Relaxed crystal structures

Al4CON2 (Pmn21), relaxed in r2SCAN:
{"group": "Pmn2_1", "cell": {"a": 6.228, "b": 5.494, "c": 5.019}, "sites": [["N", "4b", 0.25, 0.3402, 0], ["O", "2a", 0, 0.8207, 0.0014], ["C", "2a", 0, 0.1539, 0.4993], ["Al", "4b", 0.2421, 0.3353, 0.3773], ["Al", "2a", 0, 0.8251, 0.3882], ["Al", "2a", 0, 0.1724, 0.8834]]}
